Relaxed point defects in Cd5Te4S (R3m)

Each is one defect in a periodic cell, named by the atoms that it adds and removes. Nearby atoms may have rearranged, and its site needn't be the most stable one. Unless it was free, the lattice is the bulk crystal's, which may come from another functional.

One S vacancy (Cd35S6Te28, charge +2), relaxed in r2SCAN+rVV10:
69
Lattice="-9.0272 -7.8178 0 2.2568 -11.7267 0 0 -2.6059 18.4516" pbc="T T T"
S -0.087 -13.107 0.626
S -4.364 -12.921 0.64
S -6.749 -9.304 0.643
S -2.421 -9.05 0.64
S -4.398 -5.248 0.615
S -0.014 -5.095 0.616
Cd 0.03 -13.09 3.172
Cd -4.422 -13.001 3.189
Cd -6.799 -9.208 3.193
Cd -2.315 -9.045 3.19
Cd -4.485 -5.153 3.161
Cd -0.069 -5.207 3.161
Cd -6.773 -16.931 3.875
Te -6.756 -14.23 4.127
Te -0.09 -10.468 4.131
Te -6.691 -6.576 4.127
Te -2.234 -14.332 4.214
Te -4.505 -10.419 4.196
Te -2.276 -6.491 4.214
Te -0.007 -2.635 4.219
Cd -4.477 -18.264 6.984
Cd -2.265 -14.35 7.035
Cd -6.774 -14.277 6.985
Cd -4.508 -10.422 7.009
Cd -0.04 -10.448 6.988
Cd -2.245 -6.505 7.038
Cd -0.011 -2.591 7.041
Te -6.769 -19.52 7.968
Te -4.542 -15.652 7.957
Te -6.767 -11.702 8.007
Te -2.269 -11.747 8.006
Te -4.494 -7.827 8.002
Te 0.026 -7.834 7.954
Te -2.256 -3.906 8.015
Cd -6.772 -19.538 10.776
Cd -4.537 -15.639 10.767
Cd -6.76 -11.719 10.809
Cd -2.249 -11.74 10.808
Cd -4.525 -7.819 10.805
Cd 0.012 -7.834 10.763
Cd -2.252 -3.898 10.815
Te -6.771 -16.95 11.809
Te -2.267 -16.933 11.767
Te -4.508 -13.045 11.791
Te 0.017 -13.025 11.814
Te -6.781 -9.116 11.809
Te -2.251 -9.124 11.767
Te 0.009 -5.23 11.766
Cd -2.297 -17.001 14.544
Cd -2.185 -9.114 14.541
Cd -0.037 -5.166 14.54
Cd -6.775 -16.87 14.595
Cd -0.057 -13.07 14.598
Cd -4.509 -13.027 14.573
Cd -6.708 -9.16 14.591
Te -4.566 -18.278 15.633
Te -2.282 -14.386 15.595
Te -6.791 -14.287 15.59
Te 0.046 -10.459 15.63
Te -4.449 -10.424 15.591
Te -2.259 -6.517 15.589
Te 0.008 -2.565 15.626
Cd -3.727 -17.808 18.214
Cd -0.768 -9.957 18.217
Cd -0.018 -3.512 18.219
Cd -6.655 -14.44 18.365
Cd -2.216 -14.184 18.37
Cd -4.661 -10.463 18.367
Cd -2.252 -6.511 18.403

One S vacancy (Cd35S6Te28, charge -2), relaxed in r2SCAN+rVV10:
69
Lattice="-9.0272 -7.8178 0 2.2568 -11.7267 0 0 -2.6059 18.4516" pbc="T T T"
Cd -2.373 -11.637 0.029
Cd -4.53 -7.827 0.03
Cd -6.698 -11.79 0.071
Cd -2.239 -3.983 0.064
Cd -4.519 -15.85 0.398
Cd -0.005 -7.876 0.388
S -0.119 -13.12 0.639
S -4.484 -12.979 0.64
S 0.028 -5.068 0.634
S -6.753 -9.222 0.673
S -2.406 -9.129 0.65
S -4.362 -5.309 0.652
Cd -6.801 -16.414 1.828
Cd -4.573 -12.988 3.177
Cd -0.015 -12.891 3.205
Cd -2.164 -9.165 3.188
Cd -6.781 -8.976 3.249
Cd -4.57 -5.287 3.195
Cd 0.06 -5.19 3.172
Te -4.768 -18.049 4.004
Te 0.285 -10.241 3.962
Te -6.758 -14.441 4.107
Te -2.253 -14.32 4.122
Te -4.507 -10.366 4.186
Te -2.237 -6.514 4.176
Te -0.016 -2.567 4.185
Cd 0.046 -10.441 6.725
Cd -4.511 -18.256 6.756
Cd -6.755 -14.36 6.897
Cd -2.262 -14.331 6.921
Cd -4.495 -10.425 6.982
Cd -2.227 -6.533 6.975
Cd 0.01 -2.575 6.983
Te -2.187 -11.712 7.941
Te -6.752 -19.503 7.973
Te -4.499 -15.676 7.963
Te -6.762 -11.754 7.979
Te 0.032 -7.879 7.967
Te -4.538 -7.799 7.968
Te -2.252 -3.908 7.996
Cd -6.771 -19.507 10.777
Cd -4.526 -15.645 10.77
Cd -6.765 -11.713 10.79
Cd -2.226 -11.721 10.756
Cd 0.008 -7.853 10.773
Cd -4.538 -7.811 10.776
Cd -2.268 -3.881 10.805
Te -2.261 -16.938 11.825
Te -4.493 -13.029 11.787
Te -6.788 -9.113 11.845
Te -2.269 -9.123 11.808
Te 0.001 -5.228 11.782
Te -6.763 -16.933 11.883
Te 0.018 -13.009 11.859
Cd -4.524 -13.034 14.62
Cd -2.204 -9.138 14.649
Cd -0.013 -5.211 14.602
Cd -6.774 -16.997 14.732
Cd -2.321 -16.981 14.658
Cd -0.04 -12.933 14.703
Cd -6.739 -9.02 14.688
Te -6.78 -14.332 15.64
Te -2.261 -14.349 15.628
Te -4.509 -10.426 15.618
Te -2.265 -6.513 15.632
Te -0.002 -2.584 15.639
Te -4.513 -18.227 15.843
Te -0.012 -10.399 15.832
Cd -0.046 -3.458 18.31

One S vacancy (Cd35S6Te28, charge +1, atomic moments summing to 0.5 μB), relaxed in r2SCAN+rVV10:
69
Lattice="-9.0272 -7.8178 0 2.2568 -11.7267 0 0 -2.6059 18.4516" pbc="T T T"
S -0.082 -13.115 0.614
S -4.406 -12.911 0.627
S -6.727 -9.27 0.632
S -2.396 -9.09 0.626
S -4.407 -5.241 0.608
S -0.013 -5.087 0.603
Cd 0.027 -13.092 3.144
Cd -4.482 -5.154 3.137
Cd -0.071 -5.203 3.131
Cd -4.423 -12.997 3.157
Cd -6.794 -9.212 3.162
Cd -2.319 -9.048 3.156
Cd -6.775 -16.93 3.881
Te -6.758 -14.225 4.13
Te -0.095 -10.471 4.133
Te -6.689 -6.579 4.127
Te -2.237 -14.331 4.213
Te -4.504 -10.42 4.201
Te -2.274 -6.494 4.211
Te -0.006 -2.631 4.216
Cd -4.477 -18.265 6.969
Cd -6.772 -14.276 6.976
Cd -2.265 -14.35 7.022
Cd -4.509 -10.421 7.001
Cd -0.04 -10.449 6.976
Cd -2.245 -6.506 7.023
Cd -0.012 -2.591 7.026
Te -6.768 -19.52 7.968
Te -4.541 -15.654 7.956
Te -6.77 -11.702 8.007
Te -2.269 -11.748 8.004
Te -4.494 -7.825 8.002
Te 0.026 -7.833 7.952
Te -2.255 -3.907 8.012
Cd -6.773 -19.537 10.778
Cd -4.534 -15.64 10.766
Cd -6.761 -11.717 10.81
Cd -2.25 -11.739 10.807
Cd -4.524 -7.819 10.806
Cd 0.013 -7.832 10.763
Cd -2.252 -3.9 10.814
Te -6.77 -16.948 11.805
Te -2.265 -16.935 11.768
Te -4.509 -13.046 11.785
Te 0.016 -13.026 11.81
Te -6.78 -9.116 11.808
Te -2.249 -9.123 11.766
Te 0.009 -5.229 11.768
Cd -2.291 -16.987 14.559
Cd -6.775 -16.871 14.606
Cd -0.058 -13.068 14.611
Cd -4.508 -13.027 14.582
Cd -6.706 -9.163 14.607
Cd -2.201 -9.121 14.556
Cd -0.027 -5.177 14.557
Te -4.56 -18.275 15.62
Te -2.283 -14.383 15.605
Te -6.783 -14.288 15.601
Te 0.044 -10.455 15.623
Te -4.453 -10.432 15.607
Te -2.259 -6.519 15.587
Te 0.006 -2.571 15.622
Cd -3.746 -17.801 18.237
Cd -0.777 -9.957 18.238
Cd -0.008 -3.524 18.232
Cd -6.684 -14.412 18.413
Cd -2.214 -14.216 18.419
Cd -4.625 -10.445 18.426
Cd -2.259 -6.52 18.426

One S vacancy (Cd35S6Te28, charge -1, atomic moments summing to 0.5 μB), relaxed in r2SCAN+rVV10:
69
Lattice="-9.0272 -7.8178 0 2.2568 -11.7267 0 0 -2.6059 18.4516" pbc="T T T"
Cd -6.71 -11.826 0.047
Cd -2.333 -11.654 0.015
Cd -4.494 -7.833 0.02
Cd -2.288 -4.028 0.056
Cd -4.583 -15.709 0.313
Cd 0.07 -7.826 0.305
S -0.099 -13.165 0.637
S -2.316 -9.122 0.646
S -4.477 -5.287 0.644
S -4.473 -12.998 0.664
S -6.731 -9.26 0.661
S 0.01 -5.13 0.653
Cd -6.775 -16.492 2.007
Cd -4.567 -12.966 3.216
Cd -0.008 -12.9 3.197
Cd -2.186 -9.153 3.196
Cd -6.789 -8.983 3.226
Cd -4.56 -5.258 3.198
Cd 0.04 -5.167 3.204
Te 0.275 -10.232 3.924
Te -4.762 -18.042 3.961
Te -6.768 -14.405 4.127
Te -2.251 -14.304 4.129
Te -4.517 -10.343 4.193
Te -2.249 -6.507 4.176
Te -0.014 -2.551 4.194
Cd 0.064 -10.396 6.72
Cd -4.544 -18.216 6.751
Cd -6.764 -14.339 6.928
Cd -2.256 -14.311 6.933
Cd -4.498 -10.404 6.998
Cd -2.251 -6.513 6.983
Cd -0.001 -2.574 7.001
Te -2.176 -11.683 7.915
Te -6.76 -19.49 7.963
Te -4.497 -15.654 7.961
Te -6.762 -11.731 7.988
Te 0.013 -7.853 7.966
Te -4.567 -7.773 7.956
Te -2.263 -3.898 8.015
Cd -2.216 -11.717 10.736
Cd -6.765 -19.516 10.775
Cd -4.518 -15.651 10.774
Cd -6.763 -11.712 10.8
Cd 0.007 -7.856 10.776
Cd -4.534 -7.805 10.772
Cd -2.278 -3.89 10.83
Te -4.482 -13.029 11.774
Te -6.779 -9.111 11.848
Te -2.269 -9.128 11.81
Te 0.002 -5.232 11.783
Te -6.76 -16.939 11.87
Te -2.269 -16.945 11.857
Te 0.019 -13.009 11.856
Cd -4.52 -13.048 14.597
Cd -2.204 -9.157 14.645
Cd -0.01 -5.227 14.592
Cd -6.775 -16.992 14.706
Cd -2.31 -17.003 14.689
Cd -0.035 -12.975 14.691
Cd -6.734 -9.062 14.682
Te -2.266 -14.364 15.633
Te -6.774 -14.343 15.638
Te -4.499 -10.449 15.628
Te -2.252 -6.539 15.643
Te 0.004 -2.606 15.639
Te -4.537 -18.254 15.835
Te 0.008 -10.428 15.821
Cd -0.028 -3.492 18.296

One Te vacancy (Cd35S7Te27, charge +2), relaxed in r2SCAN+rVV10:
69
Lattice="-9.0272 -7.8178 0 2.2568 -11.7267 0 0 -2.6059 18.4516" pbc="T T T"
Cd -4.541 -15.667 0.093
Cd 2.214 -11.76 0.08
Cd -2.271 -11.673 0.08
Cd -4.472 -7.828 0.09
Cd 0.052 -7.826 0.09
Cd -2.277 -3.871 0.079
Cd -6.767 -11.726 0.523
S -6.764 -16.974 0.62
S -4.539 -13.022 0.601
S -0.031 -13.022 0.61
S -6.763 -9.157 0.598
S -2.228 -9.101 0.617
S -4.514 -5.217 0.589
S 0.029 -5.193 0.593
Cd -4.515 -5.215 3.137
Cd -6.779 -16.935 3.173
Cd -4.489 -13.045 3.179
Cd -0.001 -13.023 3.163
Cd -6.77 -9.087 3.173
Cd -2.253 -9.125 3.17
Cd -0.022 -5.226 3.17
Te -2.241 -14.351 4.144
Te -4.516 -10.429 4.14
Te -6.768 -6.498 4.15
Te -2.268 -6.523 4.145
Te 0.006 -2.61 4.128
Te -6.768 -14.329 4.151
Te 0.001 -10.428 4.153
Cd 0.002 -2.611 6.937
Cd -4.511 -18.246 6.96
Cd -6.776 -14.332 6.965
Cd -2.261 -14.334 6.95
Cd -4.513 -10.423 6.952
Cd -0.002 -10.421 6.957
Cd -2.256 -6.507 6.952
Te -6.771 -19.556 7.945
Te -4.513 -15.641 7.955
Te -6.767 -11.728 7.959
Te -2.253 -11.734 7.953
Te -4.505 -7.822 7.953
Te -0.004 -7.82 7.963
Te -2.255 -3.904 7.952
Cd -6.816 -19.545 10.728
Cd -4.436 -15.688 10.74
Cd -2.247 -11.767 10.737
Cd -6.776 -11.627 10.746
Cd -0.093 -7.852 10.748
Cd -4.506 -7.81 10.737
Cd -2.231 -3.865 10.737
Te -6.778 -16.902 11.706
Te -4.556 -13.06 11.717
Te 0.034 -5.228 11.73
Te -2.193 -16.948 11.795
Te -2.299 -9.17 11.8
Te -6.782 -9.058 11.789
Te 0.002 -13.026 11.862
Cd -6.794 -17.502 14.365
Cd -4.001 -12.765 14.369
Cd -0.507 -4.916 14.39
Cd -2.242 -16.968 14.576
Cd -6.731 -9.055 14.565
Cd -2.321 -9.149 14.58
Cd 0.039 -13.02 14.685
Te -4.501 -18.193 15.693
Te -2.226 -14.384 15.684
Te -8.936 -10.399 15.687
Te -4.57 -10.439 15.692
Te -0.053 -10.386 15.695
Te -2.258 -6.575 15.682

One Te vacancy (Cd35S7Te27, charge -2), relaxed in r2SCAN+rVV10:
69
Lattice="-9.0272 -7.8178 0 2.2568 -11.7267 0 0 -2.6059 18.4516" pbc="T T T"
Cd -4.517 -15.666 0.017
Cd -6.761 -11.744 0.012
Cd -2.26 -11.732 0.039
Cd -9.012 -7.807 0.011
Cd -0.013 -7.83 0.024
Cd -2.235 -3.881 0.018
S -4.512 -13.062 0.638
S -6.735 -9.132 0.559
S -4.48 -5.219 0.582
S 0.008 -5.218 0.613
S -6.789 -16.949 0.651
S 0.009 -13.006 0.653
S -2.238 -9.143 0.703
Cd -6.753 -9.115 3.11
Cd -4.484 -5.215 3.142
Cd -6.834 -17.03 3.226
Cd -4.492 -13.062 3.207
Cd 0.06 -12.935 3.23
Cd 0.025 -5.207 3.175
Cd -2.114 -9.216 3.298
Te -6.733 -6.521 4.137
Te -6.758 -14.377 4.193
Te -2.201 -14.351 4.2
Te -4.485 -10.434 4.183
Te -2.226 -6.538 4.182
Te 0.045 -2.608 4.176
Te 0.08 -10.477 4.565
Cd -4.953 -18.922 6.968
Cd -8.648 -9.556 6.989
Cd -2.091 -6.326 7.031
Cd -2.281 -14.576 7.072
Cd -6.735 -14.367 7.066
Cd -4.403 -10.386 7.057
Cd 0.597 -10.878 7.796
Te -4.595 -16.039 7.866
Te -2.19 -11.871 7.944
Te -6.785 -11.672 7.898
Te -4.458 -7.684 7.881
Te -1.918 -3.617 7.872
Te 0.015 -7.965 7.952
Cd 1.855 -11.517 10.16
Cd -4.606 -15.675 10.672
Cd -6.808 -11.596 10.71
Cd -4.599 -7.819 10.689
Cd -2.282 -3.813 10.666
Cd -2.312 -11.774 10.755
Cd -0.01 -7.753 10.755
Te -7.041 -8.927 11.552
Te -2.269 -16.901 11.723
Te -4.612 -13.05 11.747
Te -2.314 -9.111 11.741
Te -6.827 -16.971 11.803
Te -0.01 -12.986 11.826
Te -0.034 -5.144 11.775
Cd -6.838 -9.074 14.376
Cd -2.281 -16.914 14.54
Cd -6.789 -16.941 14.599
Cd -4.549 -13.014 14.562
Cd -0.035 -13.028 14.618
Cd -2.295 -9.109 14.552
Cd -0.025 -5.188 14.583
Te -4.519 -18.258 15.613
Te -6.795 -14.331 15.626
Te -2.302 -14.329 15.648
Te -4.587 -10.386 15.561
Te -0.041 -10.411 15.641
Te -2.282 -6.498 15.618
Te 0.009 -2.576 15.615
Cd -4.482 -10.433 18.434

One Te vacancy (Cd35S7Te27, charge +1, atomic moments summing to 0.5 μB), relaxed in r2SCAN+rVV10:
69
Lattice="-9.0272 -7.8178 0 2.2568 -11.7267 0 0 -2.6059 18.4516" pbc="T T T"
Cd -4.538 -15.655 0.133
Cd 2.234 -11.75 0.126
Cd -2.273 -11.688 0.121
Cd -4.484 -7.821 0.129
Cd 0.034 -7.819 0.13
Cd -2.275 -3.879 0.123
Cd -6.771 -11.723 0.512
S -6.77 -16.96 0.61
S -4.523 -13.033 0.591
S -0.017 -13.021 0.599
S -6.758 -9.127 0.591
S -2.236 -9.11 0.604
S -4.517 -5.216 0.582
S 0.006 -5.205 0.586
Cd -6.779 -16.931 3.147
Cd -4.494 -13.043 3.148
Cd 0 -13.026 3.136
Cd -6.768 -9.088 3.146
Cd -2.257 -9.126 3.142
Cd -4.518 -5.218 3.114
Cd -0.02 -5.226 3.141
Te -2.244 -14.351 4.14
Te -4.516 -10.429 4.143
Te 0.001 -10.428 4.147
Te -2.268 -6.524 4.144
Te 0.007 -2.611 4.131
Te -6.769 -14.328 4.157
Te -6.771 -6.499 4.152
Cd -4.512 -18.243 6.949
Cd -2.258 -14.336 6.934
Cd -4.512 -10.426 6.942
Cd -0.002 -10.422 6.941
Cd -2.257 -6.509 6.939
Cd 0.004 -2.613 6.926
Cd -6.774 -14.334 6.958
Te -6.771 -19.556 7.945
Te -4.508 -15.641 7.958
Te -6.766 -11.729 7.962
Te -2.251 -11.736 7.955
Te -4.507 -7.822 7.951
Te -0.005 -7.821 7.962
Te -2.253 -3.907 7.952
Cd -6.821 -19.543 10.727
Cd -4.438 -15.689 10.744
Cd -2.246 -11.769 10.74
Cd -6.774 -11.626 10.749
Cd -4.507 -7.81 10.736
Cd -0.094 -7.85 10.748
Cd -2.231 -3.862 10.738
Te -6.78 -16.901 11.709
Te -4.556 -13.061 11.719
Te 0.035 -5.226 11.729
Te -2.192 -16.947 11.793
Te -2.299 -9.17 11.797
Te -6.785 -9.056 11.785
Te 0.001 -13.027 11.864
Cd -6.794 -17.532 14.371
Cd -3.98 -12.752 14.376
Cd -0.521 -4.907 14.397
Cd -2.247 -16.971 14.585
Cd -6.728 -9.063 14.575
Cd -2.315 -9.14 14.589
Cd 0.041 -13.024 14.703
Te -4.5 -18.202 15.694
Te -2.225 -14.387 15.689
Te -8.934 -10.399 15.693
Te -4.559 -10.433 15.693
Te -0.055 -10.391 15.698
Te -2.261 -6.57 15.687

One Te vacancy (Cd35S7Te27, charge -1, atomic moments summing to 0.5 μB), relaxed in r2SCAN+rVV10:
69
Lattice="-9.0272 -7.8178 0 2.2568 -11.7267 0 0 -2.6059 18.4516" pbc="T T T"
Cd -6.761 -19.535 0.003
Cd -4.518 -15.658 0.012
Cd -2.247 -11.724 0.012
Cd -0.004 -7.813 0.027
Cd -2.252 -3.891 0.028
S -4.501 -13.051 0.617
S -6.746 -9.136 0.576
S -4.504 -5.231 0.623
S 0.004 -5.198 0.642
S -6.784 -16.948 0.654
S 0.012 -13.011 0.657
S -2.227 -9.138 0.692
Cd -6.749 -9.125 3.122
Cd -6.826 -17.025 3.218
Cd -4.485 -13.056 3.178
Cd 0.062 -12.952 3.222
Cd -4.504 -5.232 3.182
Cd 0.03 -5.171 3.204
Cd -2.121 -9.208 3.275
Te -6.754 -14.366 4.177
Te -2.206 -14.353 4.191
Te -4.474 -10.439 4.183
Te -6.763 -6.544 4.206
Te -2.219 -6.539 4.178
Te 0.046 -2.574 4.254
Te 0.082 -10.479 4.545
Cd -4.999 -18.775 7.031
Cd -2.254 -14.557 7.045
Cd -6.779 -14.303 7.027
Cd -4.358 -10.396 7.04
Cd -2.122 -6.428 7.011
Cd -8.781 -9.604 7.079
Cd 0.667 -10.885 7.602
Te -4.61 -15.938 7.869
Te -2.113 -11.857 7.945
Te -6.791 -11.603 7.902
Te -4.538 -7.7 7.89
Te -1.941 -3.709 7.886
Te 0.049 -8.002 7.96
Cd -7.058 -19.414 10.174
Cd -4.598 -15.655 10.683
Cd -6.812 -11.621 10.719
Cd -4.587 -7.812 10.706
Cd -2.292 -3.844 10.687
Cd -2.321 -11.759 10.751
Cd -0.03 -7.758 10.764
Te -7.011 -8.955 11.572
Te -6.829 -17.001 11.731
Te -2.283 -16.903 11.735
Te -4.604 -13.042 11.75
Te 0.006 -12.976 11.762
Te -2.317 -9.114 11.752
Te -0.034 -5.156 11.782
Cd -6.841 -9.071 14.417
Cd -6.794 -16.968 14.551
Cd -2.276 -16.906 14.558
Cd -4.551 -13.014 14.575
Cd -0.008 -13.001 14.582
Cd -2.305 -9.108 14.57
Cd -0.024 -5.203 14.598
Te -4.523 -18.246 15.607
Te -6.791 -14.359 15.605
Te -2.276 -14.306 15.616
Te -4.591 -10.393 15.572
Te -0.04 -10.401 15.635
Te -2.286 -6.503 15.63
Te 0.001 -2.584 15.608
Cd -6.763 -14.352 18.448
Cd -4.487 -10.435 18.44

One Cd vacancy (Cd34S7Te28, charge -2), relaxed in r2SCAN+rVV10:
69
Lattice="-9.0272 -7.8178 0 2.2568 -11.7267 0 0 -2.6059 18.4516" pbc="T T T"
Cd -4.55 -15.591 0.001
Cd -2.28 -11.772 0.002
Cd -6.716 -11.718 0
Cd 0.083 -7.67 -0.001
Cd -2.431 -3.923 -0.001
S -6.771 -16.672 0.571
S -0.244 -13.179 0.571
S -4.516 -13.029 0.621
S -6.537 -9.25 0.563
S -2.136 -9.123 0.57
S -4.578 -5.317 0.572
S -0.052 -5.11 0.567
Cd -6.773 -16.906 3.024
Cd -0.035 -13.054 3.023
Cd -6.739 -9.141 3.016
Cd -4.513 -13.027 3.15
Cd -2.224 -9.138 3.088
Cd -4.552 -5.236 3.09
Cd 0.005 -5.178 3.084
Te 0.035 -10.451 4.115
Te -6.808 -6.543 4.116
Te -2.254 -6.517 4.118
Te 0.004 -2.569 4.111
Te -2.264 -14.374 4.183
Te -6.787 -14.318 4.182
Te -4.481 -10.415 4.185
Cd -4.526 -18.248 6.905
Cd 0.003 -10.427 6.908
Cd -2.262 -6.517 6.919
Cd 0.001 -2.595 6.9
Cd -2.275 -14.358 6.97
Cd -6.78 -14.309 6.972
Cd -4.486 -10.428 6.975
Te -6.771 -19.549 7.978
Te -4.535 -15.659 7.995
Te -6.773 -11.703 7.994
Te -2.23 -11.748 8
Te -4.521 -7.808 7.979
Te -0.008 -7.826 7.977
Te -2.238 -3.915 7.971
Cd -6.773 -19.564 10.793
Cd -4.519 -15.639 10.811
Cd -2.239 -11.751 10.82
Cd -6.792 -11.705 10.809
Cd -4.538 -7.807 10.801
Cd 0.005 -7.797 10.797
Cd -2.228 -3.898 10.787
Te -6.776 -16.954 11.805
Te -2.238 -16.926 11.803
Te -4.522 -13.028 11.803
Te -2.26 -9.123 11.769
Te 0.016 -13.043 11.867
Te -6.774 -9.117 11.866
Te 0.005 -5.21 11.864
Cd -2.234 -16.924 14.649
Cd -4.53 -13.01 14.649
Cd -2.256 -9.115 14.596
Cd -6.777 -16.958 14.651
Cd 0.178 -13.131 14.729
Cd -6.945 -9.213 14.729
Cd 0.003 -5.004 14.729
Te -4.487 -18.259 15.598
Te -6.795 -14.341 15.596
Te -2.245 -14.3 15.599
Te -0.021 -10.452 15.597
Te -4.523 -10.391 15.595
Te -2.219 -6.519 15.595
Te 0.006 -2.605 16.086
Cd -4.424 -10.563 18.45

One interstitial S atom (Cd35S8Te28, charge -2), relaxed in r2SCAN+rVV10:
71
Lattice="-9.0272 -7.8178 0 2.2568 -11.7267 0 0 -2.6059 18.4516" pbc="T T T"
Cd -6.771 -19.055 0.003
Cd -2.245 -11.71 0.023
Cd -4.981 -8.134 0.001
Cd -6.621 -12.208 0.075
Cd -0.526 -7.745 0.072
Cd -1.873 -3.49 0.079
S -4.304 -13.258 0.628
S 0.122 -12.713 0.637
S -6.899 -9.79 0.617
S -2.605 -9.171 0.644
S 1.655 -8.791 0.612
S -6.738 -6.456 0.61
S 0.001 -5.244 0.603
S -3.839 -4.896 0.637
Cd -6.808 -16.91 3
Cd -6.815 -9.158 3.016
Cd -4.473 -5.21 3.017
Cd -0.012 -5.224 3.123
Cd -4.48 -13.065 3.151
Cd -0.01 -12.973 3.155
Cd -2.317 -9.155 3.166
Te -6.779 -6.518 4.069
Te -2.225 -14.355 4.205
Te -6.765 -14.335 4.176
Te -4.57 -10.457 4.194
Te -0.011 -10.383 4.214
Te -2.26 -6.544 4.19
Te -0.034 -2.616 4.181
Cd -4.529 -18.245 6.823
Cd -6.764 -14.322 6.966
Cd -2.269 -14.331 6.99
Cd -4.522 -10.428 6.98
Cd -0.018 -10.432 6.998
Cd -2.253 -6.544 6.976
Cd -0.032 -2.606 6.964
Te -6.754 -19.543 7.981
Te -4.522 -15.672 7.982
Te -6.79 -11.723 8.008
Te -2.271 -11.734 8.04
Te -4.547 -7.81 7.974
Te 0.015 -7.821 8.027
Te -2.265 -3.932 8.009
Cd -6.756 -19.557 10.782
Cd -4.53 -15.658 10.785
Cd -6.759 -11.706 10.812
Cd -2.262 -11.715 10.847
Cd -4.532 -7.81 10.774
Cd 0.004 -7.822 10.836
Cd -2.237 -3.91 10.814
Te -6.769 -16.968 11.838
Te -2.249 -16.935 11.8
Te -4.515 -13.058 11.81
Te 0.01 -13.028 11.814
Te -6.761 -9.115 11.846
Te -2.279 -9.098 11.83
Te 0.027 -5.211 11.832
Cd -2.231 -16.941 14.623
Cd -4.524 -13.032 14.635
Cd 0.012 -13.008 14.646
Cd -6.796 -16.962 14.673
Cd -6.759 -9.115 14.698
Cd -2.265 -9.071 14.665
Cd 0.044 -5.223 14.66
Te -4.488 -18.223 15.631
Te -2.25 -14.332 15.627
Te -4.495 -10.442 15.641
Te -0.001 -2.608 15.633
Te -6.739 -14.377 15.658
Te -0.051 -10.417 15.657
Te -2.218 -6.467 15.66
Cd -3.925 -18.408 18.431

One interstitial Te atom (Cd35S7Te29, charge -2), relaxed in r2SCAN+rVV10:
71
Lattice="-9.0272 -7.8178 0 2.2568 -11.7267 0 0 -2.6059 18.4516" pbc="T T T"
Cd -4.082 -15.26 -0.001
Cd -5.081 -7.844 0.013
Te -0.232 -13.648 0.465
S -2.922 -8.899 0.549
S -6.032 -16.711 0.562
S -4.432 -12.773 0.578
S 0.012 -10.215 0.637
S -7.159 -9.187 0.603
S 0.231 -5.463 0.578
S -4.544 -5.369 0.552
Cd -6.756 -16.992 2.941
Cd -2.284 -9.161 2.921
Cd -4.518 -13.013 3.093
Cd -6.824 -9.182 3.115
Cd -4.522 -5.276 3.072
Cd 0.028 -5.298 3.106
Cd -0.045 -13.075 3.158
Te -6.734 -14.412 4.128
Te -0.011 -10.421 4.104
Te -6.788 -6.575 4.13
Te -2.253 -6.582 4.105
Te -2.324 -14.412 4.17
Te -4.523 -10.426 4.15
Te -0.028 -2.697 4.167
Cd -4.518 -18.321 6.913
Cd -6.784 -14.392 6.919
Cd -2.31 -14.411 6.942
Cd -4.543 -10.477 6.932
Cd -0.012 -10.468 6.853
Cd -2.242 -6.556 6.896
Cd 0.002 -2.673 6.942
Te -6.792 -19.6 7.936
Te -2.26 -11.786 7.919
Te -4.546 -15.724 7.977
Te -6.777 -11.797 7.986
Te -4.498 -7.865 7.952
Te -0.008 -7.881 7.964
Te -2.273 -3.962 7.956
Cd -6.792 -19.573 10.734
Cd -2.263 -11.786 10.713
Cd -4.506 -15.676 10.779
Cd -6.793 -11.757 10.792
Cd -4.511 -7.843 10.758
Cd -0.014 -7.843 10.769
Cd -2.25 -3.932 10.758
Te -2.265 -9.192 11.743
Te -6.773 -16.974 11.76
Te -2.236 -16.972 11.782
Te -4.518 -13.065 11.765
Te -0.003 -13.058 11.772
Te -6.781 -9.133 11.754
Te -0.013 -5.253 11.809
Cd -6.744 -16.97 14.582
Cd -2.199 -16.952 14.613
Cd -4.511 -13.028 14.589
Cd 0.025 -13.035 14.615
Cd -2.276 -9.222 14.559
Cd -6.756 -9.095 14.581
Cd -0.015 -5.237 14.651
Te -4.46 -18.218 15.592
Te -6.754 -14.36 15.587
Te -2.25 -14.332 15.555
Te -4.559 -10.444 15.597
Te 0.029 -10.431 15.582
Te -2.235 -6.645 15.554
Te 0.033 -2.616 15.578
Cd -6.752 -14.325 18.428
Cd 1.961 -14.25 18.426
Cd -2.233 -13.917 18.392
Cd 0.666 -10.533 18.38
Cd -2.149 -7.231 18.405
